Relaxed structures from a DFT study of the etch step (*NH)SiF3 + H2O(g) → *NH2 + SiF3(OH)(g) (H2O breaking the last Si-N back bond) on α-cristobalite SiO2(101) with 4.9 single silanols per nm²

They can include metastable forms, forms that only their symmetry keeps from distorting, and reference structures, such as a clean host or a free molecule. Many lattices were held, and may come from another functional. Learned potentials proposed many of the starting structures, and made any amorphous part.

A slab (3 F, 18 H, 1 N, 64 O and 33 Si atoms), relaxed in r2SCAN+rVV10 with the first 40 atoms held:
119
Lattice="12.8567 0 0 -2.0524 12.6918 0 0 0 27.5" pbc="T T F"
H 7.08 2.814 6
H 3.353 5.987 6
H -0.375 9.16 6
H 8.755 12.333 6
H 1.73 0.184 6.474
H 10.859 3.357 6.474
H 7.132 6.53 6.474
H 3.405 9.703 6.474
O 5.86 1.102 7.332
O 2.133 4.275 7.332
O 11.262 7.448 7.332
O 7.535 10.621 7.332
Si 6.589 2.542 7.355
Si 2.862 5.715 7.355
Si -0.866 8.888 7.355
Si 8.264 12.061 7.355
Si 2.254 0.295 7.843
O 9.267 0.518 7.773
Si 11.383 3.467 7.843
O 5.539 3.691 7.773
Si 7.656 6.64 7.843
O 1.812 6.864 7.773
Si 3.929 9.813 7.843
O 10.941 10.037 7.773
O 0 2.816 7.898
O 9.129 5.989 7.898
O 5.402 9.162 7.898
O 1.675 12.335 7.898
Si 5.232 0.017 8.345
O 2.383 1.84 8.29
Si 1.505 3.19 8.345
O 11.512 5.013 8.29
Si 10.634 6.363 8.345
O 7.785 8.186 8.29
Si 6.907 9.536 8.345
O 4.058 11.358 8.29
O 7.806 2.577 8.414
O 4.078 5.75 8.414
O 0.351 8.923 8.414
O 9.481 12.096 8.414
Si 5.373 4.892 8.85
Si 1.651 8.065 8.845
Si 10.779 11.237 8.847
Si 9.107 1.722 8.85
O 10.41 2.675 8.867
O 6.682 5.842 8.867
O 2.953 9.024 8.865
O -0.773 12.191 8.868
O 5.277 0.64 9.833
O 1.508 3.832 9.828
O 10.687 6.981 9.835
O 6.934 10.162 9.835
O 5.133 4.315 10.338
O 1.454 7.477 10.329
O 10.57 10.642 10.335
O 8.925 1.153 10.353
Si 4.643 0.391 11.29
O 0.174 2.149 11.313
Si 0.912 3.596 11.309
O 9.256 5.317 11.278
Si 10.073 6.719 11.3
O 5.567 8.462 11.29
Si 6.315 9.894 11.3
O 1.789 11.678 11.281
O 3.634 1.595 11.639
O 9.036 7.92 11.63
O -0.114 4.769 11.71
O 5.288 11.088 11.664
Si 5.701 4.476 11.845
Si 1.993 7.668 11.842
Si -1.743 10.825 11.846
Si 9.456 1.333 11.871
O 7.171 3.815 11.926
O 3.46 7.015 11.998
O -0.279 10.16 12.01
O 10.93 0.707 12.057
O 2.141 9.238 12.22
O -1.591 12.385 12.231
O 9.549 2.886 12.314
Si 8.672 4.243 12.336
O 5.855 6.031 12.264
Si 1.25 10.574 12.326
O 5.811 0.372 12.41
Si 12.471 1.062 12.372
O 2.123 3.622 12.38
O 11.213 6.722 12.434
Si 4.982 7.392 12.366
O 7.501 9.916 12.407
O 8.439 0.528 12.836
Si 3.408 2.736 12.771
O 0.955 6.951 12.826
Si 8.829 9.052 12.758
O 10.088 10.066 12.843
Si 5.103 12.246 12.786
O 4.71 3.691 12.854
Si -0.291 5.915 12.866
O 1.43 11.255 13.807
O 12.578 1.634 13.893
O 8.767 4.814 13.858
O 5.027 8.017 13.863
H 8.672 5.759 14.033
H 0.602 1.861 14.224
O 3.037 2.039 14.194
O 8.609 8.236 14.152
H 5.886 8.201 14.257
N 4.894 11.583 14.35
H 3.488 1.216 14.41
O -0.342 5.36 14.353
H 1.047 10.777 14.548
H 3.984 11.145 14.469
H 11.878 4.676 14.698
H 11.225 2.719 14.834
H 10.045 3.732 14.903
H 8.428 8.746 14.948
O 10.907 3.515 15.289
F 6.758 9.946 15.518
Si 5.961 11.324 15.612
F 7.069 12.429 15.685
F 5.188 11.245 16.977

A slab (3 F, 18 H, 1 N, 64 O and 33 Si atoms), relaxed in r2SCAN+rVV10 with the first 40 atoms held:
119
Lattice="12.8567 0 0 -2.0524 12.6918 0 0 0 27.5" pbc="T T F"
H 7.08 2.814 6
H 3.353 5.987 6
H -0.375 9.16 6
H 8.755 12.333 6
H 1.73 0.184 6.474
H 10.859 3.357 6.474
H 7.132 6.53 6.474
H 3.405 9.703 6.474
O 5.86 1.102 7.332
O 2.133 4.275 7.332
O 11.262 7.448 7.332
O 7.535 10.621 7.332
Si 6.589 2.542 7.355
Si 2.862 5.715 7.355
Si -0.866 8.888 7.355
Si 8.264 12.061 7.355
Si 2.254 0.295 7.843
O 9.267 0.518 7.773
Si 11.383 3.467 7.843
O 5.539 3.691 7.773
Si 7.656 6.64 7.843
O 1.812 6.864 7.773
Si 3.929 9.813 7.843
O 10.941 10.037 7.773
O 0 2.816 7.898
O 9.129 5.989 7.898
O 5.402 9.162 7.898
O 1.675 12.335 7.898
Si 5.232 0.017 8.345
O 2.383 1.84 8.29
Si 1.505 3.19 8.345
O 11.512 5.013 8.29
Si 10.634 6.363 8.345
O 7.785 8.186 8.29
Si 6.907 9.536 8.345
O 4.058 11.358 8.29
O 7.806 2.577 8.414
O 4.078 5.75 8.414
O 0.351 8.923 8.414
O 9.481 12.096 8.414
Si 9.11 1.722 8.847
O 10.409 2.679 8.865
Si 5.379 4.894 8.853
O 6.68 5.85 8.864
Si 1.649 8.065 8.856
O 2.953 9.021 8.866
Si 10.774 11.236 8.851
O -0.773 12.185 8.867
O 1.538 3.831 9.823
O 10.663 7.025 9.815
O 6.937 10.18 9.821
O 5.239 0.598 9.859
O 8.944 1.15 10.349
O 10.504 10.659 10.332
O 5.205 4.318 10.354
O 1.456 7.489 10.353
O 0.148 2.121 11.24
O 9.201 5.359 11.202
O 5.448 8.539 11.236
Si 4.599 0.388 11.328
Si 0.888 3.562 11.271
Si 9.994 6.771 11.254
Si 6.265 9.935 11.259
O 1.732 11.688 11.388
O -0.162 4.743 11.608
O 8.969 7.964 11.61
O 5.269 11.171 11.58
O 3.638 1.638 11.668
Si 11.045 10.817 11.85
Si 9.462 1.399 11.863
Si 5.696 4.55 11.882
Si 1.929 7.683 11.893
O -0.359 10.13 11.943
O 10.915 0.761 12.125
O 7.167 3.932 12.132
O 3.409 7.076 12.115
O 9.574 2.964 12.225
O 5.814 6.123 12.236
O -1.639 12.375 12.248
O 2.032 9.242 12.301
Si 12.476 1.081 12.376
O 2.05 3.609 12.394
Si 8.713 4.325 12.355
O 11.158 6.761 12.377
Si 4.946 7.479 12.365
O 7.416 9.946 12.39
Si 1.121 10.579 12.412
O 5.776 0.374 12.458
Si -0.389 5.883 12.74
Si 5.117 12.293 12.731
O 8.388 0.653 12.823
Si 3.383 2.784 12.793
O 0.892 6.864 12.83
Si 8.733 9.082 12.762
O 10.011 10.066 12.843
O 4.651 3.788 12.851
O -0.146 1.755 13.841
O 8.951 5.012 13.814
O 5.141 8.154 13.835
O 1.024 11.111 13.923
H 9.864 4.981 14.14
H 0.754 1.692 14.193
O 3.045 2.133 14.236
O -0.766 5.177 14.161
H 6.042 8.143 14.189
O 8.363 8.362 14.175
H -0.365 4.32 14.35
H 8.725 7.481 14.333
H 4.665 10.609 14.281
N 5.09 11.538 14.287
H 1.642 11.718 14.367
H 3.694 1.53 14.643
F 7.802 11.583 14.838
H 3.544 12.573 15.059
O 4.695 0.157 15.323
Si 6.347 11.659 15.422
F 8.289 0.332 16.196
H 4.643 0.018 16.275
F 6.18 10.487 16.458

A slab (17 H, 1 N, 63 O and 32 Si atoms), relaxed in r2SCAN+rVV10 with the first 40 atoms held:
113
Lattice="12.8567 0 0 -2.0524 12.6918 0 0 0 27.5" pbc="T T F"
H 7.08 2.814 6
H 3.353 5.987 6
H -0.375 9.16 6
H 8.755 12.333 6
H 1.73 0.184 6.474
H 10.859 3.357 6.474
H 7.132 6.53 6.474
H 3.405 9.703 6.474
O 5.86 1.102 7.332
O 2.133 4.275 7.332
O 11.262 7.448 7.332
O 7.535 10.621 7.332
Si 6.589 2.542 7.355
Si 2.862 5.715 7.355
Si -0.866 8.888 7.355
Si 8.264 12.061 7.355
Si 2.254 0.295 7.843
O 9.267 0.518 7.773
Si 11.383 3.467 7.843
O 5.539 3.691 7.773
Si 7.656 6.64 7.843
O 1.812 6.864 7.773
Si 3.929 9.813 7.843
O 10.941 10.037 7.773
O 0 2.816 7.898
O 9.129 5.989 7.898
O 5.402 9.162 7.898
O 1.675 12.335 7.898
Si 5.232 0.017 8.345
O 2.383 1.84 8.29
Si 1.505 3.19 8.345
O 11.512 5.013 8.29
Si 10.634 6.363 8.345
O 7.785 8.186 8.29
Si 6.907 9.536 8.345
O 4.058 11.358 8.29
O 7.806 2.577 8.414
O 4.078 5.75 8.414
O 0.351 8.923 8.414
O 9.481 12.096 8.414
Si 9.104 1.719 8.855
O 10.408 2.674 8.865
Si 5.378 4.891 8.854
O 6.68 5.848 8.866
Si 1.652 8.065 8.855
O 2.955 9.02 8.866
Si 10.782 11.239 8.856
O -0.773 12.195 8.865
O 5.256 0.674 9.813
O 1.527 3.831 9.824
O 10.657 7.004 9.823
O 6.901 10.18 9.826
O 8.909 1.15 10.356
O 5.182 4.311 10.35
O 1.458 7.493 10.354
O 10.599 10.673 10.36
Si 4.576 0.428 11.248
O 0.039 2.181 11.23
O 9.163 5.361 11.231
O 1.75 11.694 11.22
Si 0.838 3.592 11.258
Si 9.966 6.769 11.257
O 5.454 8.52 11.257
Si 6.235 9.941 11.274
O 3.538 1.626 11.562
O -0.172 4.81 11.578
O 8.959 7.99 11.576
O 5.209 11.139 11.628
Si 9.365 1.376 11.896
Si 5.636 4.524 11.892
Si 1.914 7.712 11.896
Si 11.056 10.893 11.902
O 10.834 0.767 12.161
O 7.111 3.926 12.157
O 3.382 7.101 12.161
O -0.323 10.31 12.174
O 9.49 2.945 12.263
O 5.75 6.09 12.262
O 2.032 9.278 12.264
O -1.703 12.462 12.277
O 5.741 0.481 12.367
Si 12.381 1.152 12.381
O 1.989 3.601 12.397
Si 8.656 4.322 12.377
O 11.117 6.779 12.394
Si 4.932 7.475 12.391
O 7.409 9.969 12.387
Si 1.233 10.676 12.381
Si 3.313 2.728 12.731
Si -0.412 5.919 12.738
Si 8.728 9.1 12.736
O 8.307 0.6 12.843
O 4.579 3.732 12.83
O 0.85 6.928 12.834
O 10 10.096 12.837
Si 4.987 12.279 12.763
O -0.238 1.859 13.834
O 8.893 5.02 13.834
O 1.517 11.385 13.822
O 5.169 8.144 13.858
O 2.981 1.966 14.134
O -0.757 5.172 14.145
O 8.376 8.356 14.143
H 2.458 11.359 14.094
H 3.275 1.048 14.214
H 0.671 1.814 14.169
H 9.804 4.982 14.163
H 6.087 8.143 14.169
N 4.6 11.483 14.227
H -0.42 4.275 14.265
H 8.723 7.465 14.273
H 4.895 10.514 14.311
H 4.754 11.963 15.104

A slab (17 H, 1 N, 63 O and 32 Si atoms), relaxed in r2SCAN+rVV10 with the first 40 atoms held:
113
Lattice="12.8567 0 0 -2.0524 12.6918 0 0 0 27.5" pbc="T T F"
H 7.08 2.814 6
H 3.353 5.987 6
H -0.375 9.16 6
H 8.755 12.333 6
H 1.73 0.184 6.474
H 10.859 3.357 6.474
H 7.132 6.53 6.474
H 3.405 9.703 6.474
O 5.86 1.102 7.332
O 2.133 4.275 7.332
O 11.262 7.448 7.332
O 7.535 10.621 7.332
Si 6.589 2.542 7.355
Si 2.862 5.715 7.355
Si -0.866 8.888 7.355
Si 8.264 12.061 7.355
Si 2.254 0.295 7.843
O 9.267 0.518 7.773
Si 11.383 3.467 7.843
O 5.539 3.691 7.773
Si 7.656 6.64 7.843
O 1.812 6.864 7.773
Si 3.929 9.813 7.843
O 10.941 10.037 7.773
O 0 2.816 7.898
O 9.129 5.989 7.898
O 5.402 9.162 7.898
O 1.675 12.335 7.898
Si 5.232 0.017 8.345
O 2.383 1.84 8.29
Si 1.505 3.19 8.345
O 11.512 5.013 8.29
Si 10.634 6.363 8.345
O 7.785 8.186 8.29
Si 6.907 9.536 8.345
O 4.058 11.358 8.29
O 7.806 2.577 8.414
O 4.078 5.75 8.414
O 0.351 8.923 8.414
O 9.481 12.096 8.414
Si 1.646 8.065 8.85
Si 9.105 1.72 8.855
O 10.408 2.674 8.865
Si 5.376 4.892 8.854
O 6.68 5.847 8.867
O 2.956 9.013 8.869
Si 10.784 11.24 8.853
O -0.772 12.197 8.864
O 5.27 0.673 9.813
O 1.547 3.836 9.821
O 10.656 7.002 9.825
O 6.911 10.143 9.844
O 1.4 7.487 10.338
O 8.913 1.154 10.359
O 5.168 4.325 10.355
O 10.62 10.673 10.357
O 0.07 2.163 11.2
O 9.192 5.347 11.242
O 1.833 11.636 11.214
Si 4.617 0.39 11.254
Si 0.867 3.573 11.253
Si 9.992 6.759 11.271
O 5.491 8.495 11.33
Si 6.293 9.907 11.316
O 3.551 1.558 11.587
O -0.15 4.778 11.588
O 8.989 7.973 11.616
O 5.267 11.108 11.667
Si 9.394 1.37 11.893
Si 5.641 4.491 11.895
Si 1.911 7.66 11.862
Si -1.751 10.897 11.889
O 3.377 7 12.009
O 10.868 0.757 12.128
O 7.124 3.896 12.106
O -0.273 10.302 12.142
O 9.513 2.936 12.275
O 5.734 6.044 12.342
O 2.07 9.215 12.267
O -1.647 12.466 12.264
O 5.788 0.459 12.365
Si 12.413 1.142 12.357
O 2.02 3.563 12.39
Si 8.66 4.305 12.371
O 11.158 6.754 12.391
Si 4.892 7.421 12.377
O 7.468 9.926 12.423
Si 1.288 10.626 12.371
Si 3.33 2.677 12.738
O 4.606 3.669 12.833
Si -0.388 5.882 12.751
O 0.885 6.882 12.844
Si 8.814 9.092 12.786
O 10.056 10.124 12.836
Si 5.034 12.266 12.778
O 8.351 0.588 12.853
O -0.222 1.863 13.807
O 8.814 5 13.838
O 5.016 8.136 13.839
O 1.571 11.328 13.816
H 2.513 11.314 14.085
H 3.276 1.016 14.235
H 0.68 1.806 14.158
O 2.992 1.937 14.151
H -0.459 4.206 14.232
O -0.719 5.133 14.157
H 9.715 5.065 14.185
O 8.7 8.392 14.239
H 8.403 7.476 14.26
N 4.64 11.49 14.254
H 5.009 10.55 14.368
H 4.776 7.615 14.61
H 4.765 12.006 15.115

A slab (17 H, 1 N, 63 O and 32 Si atoms), relaxed in r2SCAN+rVV10 with the first 40 atoms held:
113
Lattice="12.8567 0 0 -2.0524 12.6918 0 0 0 27.5" pbc="T T F"
H 7.08 2.814 6
H 3.353 5.987 6
H -0.375 9.16 6
H 8.755 12.333 6
H 1.73 0.184 6.474
H 10.859 3.357 6.474
H 7.132 6.53 6.474
H 3.405 9.703 6.474
O 5.86 1.102 7.332
O 2.133 4.275 7.332
O 11.262 7.448 7.332
O 7.535 10.621 7.332
Si 6.589 2.542 7.355
Si 2.862 5.715 7.355
Si -0.866 8.888 7.355
Si 8.264 12.061 7.355
Si 2.254 0.295 7.843
O 9.267 0.518 7.773
Si 11.383 3.467 7.843
O 5.539 3.691 7.773
Si 7.656 6.64 7.843
O 1.812 6.864 7.773
Si 3.929 9.813 7.843
O 10.941 10.037 7.773
O 0 2.816 7.898
O 9.129 5.989 7.898
O 5.402 9.162 7.898
O 1.675 12.335 7.898
Si 5.232 0.017 8.345
O 2.383 1.84 8.29
Si 1.505 3.19 8.345
O 11.512 5.013 8.29
Si 10.634 6.363 8.345
O 7.785 8.186 8.29
Si 6.907 9.536 8.345
O 4.058 11.358 8.29
O 7.806 2.577 8.414
O 4.078 5.75 8.414
O 0.351 8.923 8.414
O 9.481 12.096 8.414
Si 10.775 11.238 8.85
Si 9.108 1.72 8.852
O 10.409 2.677 8.864
Si 5.378 4.892 8.853
O 6.68 5.848 8.865
Si 1.65 8.067 8.855
O 2.955 9.02 8.868
O -0.773 12.187 8.868
O 5.263 0.627 9.838
O 1.538 3.831 9.824
O 10.675 7.013 9.819
O 6.91 10.175 9.826
O 5.187 4.311 10.35
O 10.528 10.663 10.338
O 8.935 1.153 10.354
O 1.451 7.512 10.363
O 0.123 2.124 11.23
O 9.193 5.345 11.197
Si 9.99 6.754 11.249
Si 4.626 0.385 11.298
Si 0.88 3.557 11.266
O 5.466 8.524 11.27
Si 6.254 9.942 11.28
O 1.75 11.677 11.288
O 3.608 1.604 11.615
O -0.16 4.746 11.605
O 8.972 7.957 11.586
O 5.245 11.151 11.63
Si 9.417 1.385 11.884
Si 5.669 4.525 11.883
Si 1.919 7.686 11.905
Si 11.043 10.836 11.861
O -0.344 10.187 12.001
O 10.885 0.762 12.139
O 7.146 3.92 12.123
O 3.396 7.084 12.13
O 9.549 2.955 12.247
O 5.78 6.092 12.252
O -1.666 12.393 12.271
O 5.777 0.394 12.425
Si 12.44 1.1 12.374
O 2.04 3.588 12.393
Si 8.689 4.316 12.35
O 11.145 6.746 12.385
Si 4.941 7.466 12.386
O 2.013 9.241 12.353
O 7.438 9.951 12.383
Si 1.169 10.619 12.363
Si -0.397 5.875 12.743
Si 8.739 9.067 12.743
O 8.355 0.643 12.84
Si 3.366 2.73 12.753
O 4.627 3.74 12.842
O 0.875 6.87 12.838
O 10.022 10.052 12.844
Si 5.081 12.265 12.812
O -0.172 1.792 13.832
O 8.912 5.029 13.803
O 1.288 11.368 13.809
O 5.128 8.111 13.869
H 9.817 4.983 14.147
H 0.743 1.762 14.153
O 3.019 2.009 14.174
O -0.755 5.155 14.162
H 8.68 7.407 14.243
H 6.041 8.183 14.182
O 8.392 8.324 14.151
H 3.428 1.149 14.329
H -0.404 4.267 14.305
N 4.978 11.522 14.321
H 4.769 10.536 14.39
H 1.374 10.819 14.592
H 5.536 11.844 15.095

A slab (17 H, 1 N, 63 O and 32 Si atoms), relaxed in r2SCAN+rVV10 with the first 40 atoms held:
113
Lattice="12.8567 0 0 -2.0524 12.6918 0 0 0 27.5" pbc="T T F"
H 7.08 2.814 6
H 3.353 5.987 6
H -0.375 9.16 6
H 8.755 12.333 6
H 1.73 0.184 6.474
H 10.859 3.357 6.474
H 7.132 6.53 6.474
H 3.405 9.703 6.474
O 5.86 1.102 7.332
O 2.133 4.275 7.332
O 11.262 7.448 7.332
O 7.535 10.621 7.332
Si 6.589 2.542 7.355
Si 2.862 5.715 7.355
Si -0.866 8.888 7.355
Si 8.264 12.061 7.355
Si 2.254 0.294 7.843
O 9.266 0.518 7.774
Si 11.383 3.467 7.843
O 5.539 3.691 7.774
Si 7.656 6.64 7.843
O 1.812 6.864 7.774
Si 3.929 9.813 7.843
O 10.942 10.037 7.774
O 0 2.816 7.898
O 9.129 5.989 7.898
O 5.402 9.162 7.898
O 1.675 12.335 7.898
Si 5.232 0.017 8.345
O 2.383 1.84 8.29
Si 1.505 3.19 8.345
O 11.512 5.013 8.29
Si 10.634 6.363 8.345
O 7.785 8.186 8.29
Si 6.907 9.536 8.345
O 4.058 11.358 8.29
O 7.806 2.577 8.414
O 4.078 5.75 8.414
O 0.351 8.923 8.414
O 9.48 12.096 8.414
Si 10.776 11.238 8.849
Si 9.109 1.721 8.852
O 10.41 2.678 8.864
Si 5.379 4.892 8.852
O 6.68 5.849 8.865
Si 1.65 8.066 8.853
O 2.954 9.021 8.869
O -0.772 12.188 8.869
O 5.254 0.624 9.842
O 1.538 3.836 9.823
O 10.671 7.021 9.816
O 6.911 10.17 9.829
O 5.194 4.303 10.345
O 10.534 10.659 10.338
O 8.941 1.154 10.354
O 1.446 7.495 10.353
O 0.131 2.135 11.235
O 9.19 5.359 11.198
Si 9.986 6.768 11.248
Si 4.613 0.403 11.303
Si 0.88 3.571 11.266
O 5.438 8.568 11.299
Si 6.247 9.973 11.287
O 1.735 11.697 11.315
O 3.611 1.635 11.616
O -0.164 4.758 11.604
O 8.969 7.973 11.585
O 5.271 11.213 11.617
Si 9.431 1.393 11.88
Si 5.68 4.543 11.873
Si 1.922 7.68 11.89
Si 11.042 10.838 11.862
O -0.351 10.175 12.022
O 10.898 0.769 12.138
O 7.151 3.93 12.128
O 3.394 7.069 12.117
O 9.557 2.965 12.235
O 5.796 6.116 12.21
O 2.022 9.241 12.307
O -1.654 12.396 12.26
O 5.757 0.406 12.44
Si 12.454 1.103 12.374
O 2.038 3.61 12.396
Si 8.696 4.324 12.351
O 11.142 6.763 12.381
Si 4.933 7.472 12.388
O 7.43 9.967 12.395
Si 1.167 10.609 12.364
Si -0.401 5.89 12.74
Si 8.733 9.08 12.746
O 8.379 0.65 12.845
Si 3.372 2.765 12.752
O 4.633 3.773 12.839
O 0.873 6.883 12.835
O 10.013 10.069 12.846
Si 5.077 12.309 12.818
O -0.154 1.78 13.838
O 8.924 5.031 13.806
O 1.312 11.315 13.831
O 5.094 8.063 13.891
H 9.831 4.988 14.145
H 0.763 1.761 14.151
O 3.024 2.062 14.182
O -0.766 5.179 14.161
H 8.675 7.42 14.248
H 5.998 8.202 14.203
O 8.397 8.34 14.158
H -0.382 4.312 14.335
H 3.541 1.285 14.422
N 4.945 11.657 14.369
H 4.282 10.915 14.54
H 1.031 10.803 14.593
H 5.792 11.503 14.897

A slab (17 H, 1 N, 63 O and 32 Si atoms), relaxed in r2SCAN+rVV10 with the first 40 atoms held:
113
Lattice="12.8567 0 0 -2.0524 12.6918 0 0 0 27.5" pbc="T T F"
H 7.08 2.814 6
H 3.353 5.987 6
H -0.375 9.16 6
H 8.755 12.333 6
H 1.73 0.184 6.474
H 10.859 3.357 6.474
H 7.132 6.53 6.474
H 3.405 9.703 6.474
O 5.86 1.102 7.332
O 2.133 4.275 7.332
O 11.262 7.448 7.332
O 7.535 10.621 7.332
Si 6.589 2.542 7.355
Si 2.862 5.715 7.355
Si -0.866 8.888 7.355
Si 8.264 12.061 7.355
Si 2.254 0.295 7.843
O 9.267 0.518 7.773
Si 11.383 3.467 7.843
O 5.539 3.691 7.773
Si 7.656 6.64 7.843
O 1.812 6.864 7.773
Si 3.929 9.813 7.843
O 10.941 10.037 7.773
O 0 2.816 7.898
O 9.129 5.989 7.898
O 5.402 9.162 7.898
O 1.675 12.335 7.898
Si 5.232 0.017 8.345
O 2.383 1.84 8.29
Si 1.505 3.19 8.345
O 11.512 5.013 8.29
Si 10.634 6.363 8.345
O 7.785 8.186 8.29
Si 6.907 9.536 8.345
O 4.058 11.358 8.29
O 7.806 2.577 8.414
O 4.078 5.75 8.414
O 0.351 8.923 8.414
O 9.481 12.096 8.414
Si 5.375 4.892 8.844
Si 9.105 1.72 8.85
O 10.409 2.675 8.865
O 6.681 5.844 8.868
Si 1.653 8.066 8.854
O 2.955 9.023 8.865
Si 10.777 11.239 8.851
O -0.772 12.189 8.867
O 5.273 0.641 9.831
O 1.542 3.82 9.831
O 10.674 6.98 9.837
O 6.92 10.174 9.828
O 8.912 1.151 10.349
O 5.143 4.289 10.323
O 10.546 10.68 10.349
O 1.478 7.495 10.354
O 0.122 2.115 11.231
Si 4.624 0.38 11.28
Si 0.889 3.543 11.277
O 9.225 5.336 11.281
Si 10.045 6.735 11.3
O 5.519 8.512 11.287
Si 6.281 9.941 11.292
O 1.758 11.673 11.253
O 3.602 1.593 11.607
O -0.131 4.737 11.639
O 9.036 7.948 11.641
O 5.276 11.15 11.645
Si 5.692 4.492 11.828
Si 9.419 1.335 11.874
Si 1.979 7.688 11.886
Si 11.084 10.844 11.866
O 7.152 3.819 11.982
O -0.306 10.191 11.994
O 10.892 0.702 12.066
O 3.453 7.065 12.098
O 5.841 6.053 12.195
O 9.544 2.897 12.29
Si 8.667 4.253 12.339
O 2.083 9.25 12.291
O -1.623 12.403 12.292
O 5.765 0.388 12.42
Si 12.427 1.081 12.355
O 2.048 3.524 12.41
O 11.208 6.716 12.42
Si 4.999 7.426 12.379
O 7.475 9.955 12.388
Si 1.215 10.605 12.351
Si 3.407 2.723 12.745
O 8.389 0.57 12.845
O 4.669 3.729 12.831
Si -0.309 5.874 12.79
O 0.937 6.899 12.83
Si 8.782 9.087 12.765
Si 5.058 12.261 12.826
O 10.061 10.074 12.854
O 12.555 1.782 13.826
O 8.793 4.97 13.8
O 1.395 11.218 13.847
O 5.193 7.998 13.883
H 1.089 12.119 14.004
H 0.582 1.831 14.209
O 3.162 1.989 14.188
O -0.435 5.183 14.248
H 6.106 8.106 14.185
O 8.419 8.396 14.196
H -0.68 4.251 14.263
H 8.873 7.572 14.408
N 4.832 11.658 14.385
H 8.73 4.411 14.578
H 3.967 11.167 14.572
H 3.876 2.032 14.829
H 5.602 11.199 14.85
